Relaxed surfaces of SrPtZn (Pnma)

Miller indices refer to the conventional cell with roughly a = 7.3 Å, b = 4.4 Å, c = 7.6 Å. A slab's termination, or an adsorbate's site, needn't be the most stable one. Unless it was free, the lattice is the bulk crystal's, which may come from another functional.

A (101) slab (8 Pt, 8 Sr and 8 Zn atoms), relaxed in LDA:
24
Lattice="4.4273 0 0 0 10.5119 0 0 0 23.9628" pbc="T T F"
Sr 3.321 9.57 7.618
Sr 1.107 4.459 7.704
Pt 1.107 7.477 8.184
Zn 3.321 2.222 8.254
Pt 1.107 1.154 8.759
Zn 3.321 6.598 8.83
Pt 3.321 4.244 9.818
Zn 1.107 9.347 9.842
Zn 1.107 3.086 10.595
Pt 3.321 8.475 10.944
Sr 3.321 0.986 10.969
Sr 1.107 6.355 11.004
Pt 1.107 2.037 13.019
Sr 3.321 4.157 12.959
Sr 1.107 9.526 12.994
Zn 3.321 7.426 13.368
Zn 3.321 1.165 14.121
Pt 1.107 6.268 14.145
Zn 1.107 3.914 15.133
Pt 3.321 9.358 15.204
Zn 1.107 8.29 15.709
Pt 3.321 3.035 15.779
Sr 1.107 0.942 16.345
Sr 3.321 6.053 16.259

A (210) slab (16 Pt, 16 Sr and 16 Zn atoms), relaxed in LDA:
48
Lattice="7.5942 0 0 0 11.4558 0 0 0 25.7914" pbc="T T F"
Sr 2.298 3.093 7.928
Sr 1.499 8.821 7.928
Pt 0.851 0.494 8.062
Pt 2.946 6.222 8.062
Zn 0.607 5.723 8.612
Zn 3.19 11.451 8.612
Zn 6.905 2.221 8.998
Zn 4.486 7.949 8.998
Sr 5.298 4.889 9.284
Sr 6.093 10.616 9.284
Pt 4.498 1.845 9.693
Pt 6.893 7.573 9.693
Pt 0.69 3.901 10.41
Pt 3.107 9.629 10.41
Sr 1.439 0.83 10.901
Sr 2.358 6.558 10.901
Zn 3.148 3.365 11.207
Zn 0.649 9.093 11.207
Zn 4.403 0.096 11.675
Zn 6.988 5.824 11.675
Sr 6.108 2.614 12.175
Sr 5.283 8.341 12.175
Pt 4.542 5.192 12.452
Pt 6.849 10.92 12.452
Pt 3.052 1.652 13.339
Pt 0.745 7.38 13.339
Sr 1.486 4.231 13.617
Sr 2.311 9.959 13.617
Zn 0.606 1.02 14.116
Zn 3.191 6.748 14.116
Zn 4.446 3.479 14.584
Zn 6.945 9.207 14.584
Sr 5.237 0.286 14.89
Sr 6.155 6.014 14.89
Pt 6.905 2.943 15.381
Pt 4.487 8.671 15.381
Pt 3.096 4.999 16.098
Pt 0.701 10.727 16.098
Sr 2.296 1.956 16.507
Sr 1.501 7.684 16.507
Zn 0.689 4.623 16.793
Zn 3.108 10.351 16.793
Zn 6.987 1.121 17.18
Zn 4.404 6.849 17.18
Pt 4.648 0.622 17.729
Pt 6.743 6.35 17.729
Sr 5.296 3.751 17.864
Sr 6.095 9.479 17.864

A (201) slab (16 Pt, 16 Sr and 16 Zn atoms), relaxed in LDA:
48
Lattice="4.4273 0 0 0 16.8379 0 0 0 27.9272" pbc="T T F"
Zn 3.321 3.255 7.784
Sr 1.107 5.542 8.064
Pt 1.107 2.279 8.219
Zn 1.107 16.632 8.299
Sr 1.107 13.481 8.352
Pt 3.321 15.324 9.093
Pt 1.107 8.23 9.443
Sr 3.321 10.32 9.544
Zn 3.321 7.209 9.824
Pt 3.321 4.696 10.033
Sr 3.321 1.315 10.063
Zn 1.107 3.404 10.482
Zn 3.321 13.403 10.824
Pt 1.107 12.112 11.115
Sr 1.107 15.528 11.337
Zn 1.107 9.53 11.604
Sr 1.107 6.34 11.794
Pt 1.107 1.606 12.385
Pt 3.321 8.388 12.401
Sr 3.321 3.68 12.948
Zn 3.321 0.462 13.136
Sr 3.321 11.296 13.212
Pt 3.321 14.662 13.232
Zn 1.107 13.342 13.569
Zn 3.321 6.633 14.358
Pt 1.107 5.313 14.695
Sr 1.107 8.68 14.716
Zn 1.107 2.676 14.791
Sr 1.107 16.296 14.98
Pt 3.321 1.532 15.542
Pt 1.107 11.588 15.526
Sr 3.321 13.636 16.133
Zn 3.321 10.445 16.323
Sr 3.321 4.447 16.591
Pt 3.321 7.864 16.812
Zn 1.107 6.572 17.103
Zn 3.321 16.571 17.445
Sr 1.107 1.823 17.865
Pt 1.107 15.279 17.894
Zn 1.107 12.766 18.103
Sr 1.107 9.655 18.384
Pt 3.321 11.745 18.484
Pt 1.107 4.652 18.834
Zn 3.321 3.343 19.629
Sr 3.321 6.494 19.575
Pt 3.321 0.858 19.708
Sr 3.321 14.434 19.863
Zn 1.107 16.721 20.143

A (100) slab (8 Pt, 8 Sr and 8 Zn atoms), relaxed in LDA:
24
Lattice="4.4273 0 0 0 7.5942 0 0 0 29.8264" pbc="T T F"
Sr 1.107 5.257 7.833
Zn 1.107 0.731 8.958
Pt 3.321 6.807 9.188
Pt 1.107 3.121 9.902
Zn 3.321 4.378 10.021
Sr 3.321 1.502 11.187
Sr 1.107 6.122 11.345
Zn 1.107 3.184 12.497
Pt 3.321 4.541 12.758
Pt 1.107 0.74 13.454
Zn 3.321 6.982 13.71
Sr 3.321 2.338 14.86
Sr 1.107 5.256 14.966
Zn 1.107 0.612 16.116
Pt 3.321 6.854 16.373
Pt 1.107 3.053 17.068
Zn 3.321 4.41 17.329
Sr 3.321 1.472 18.481
Sr 1.107 6.092 18.639
Zn 1.107 3.216 19.805
Pt 3.321 4.474 19.925
Pt 1.107 0.787 20.639
Zn 3.321 6.863 20.868
Sr 3.321 2.337 21.993
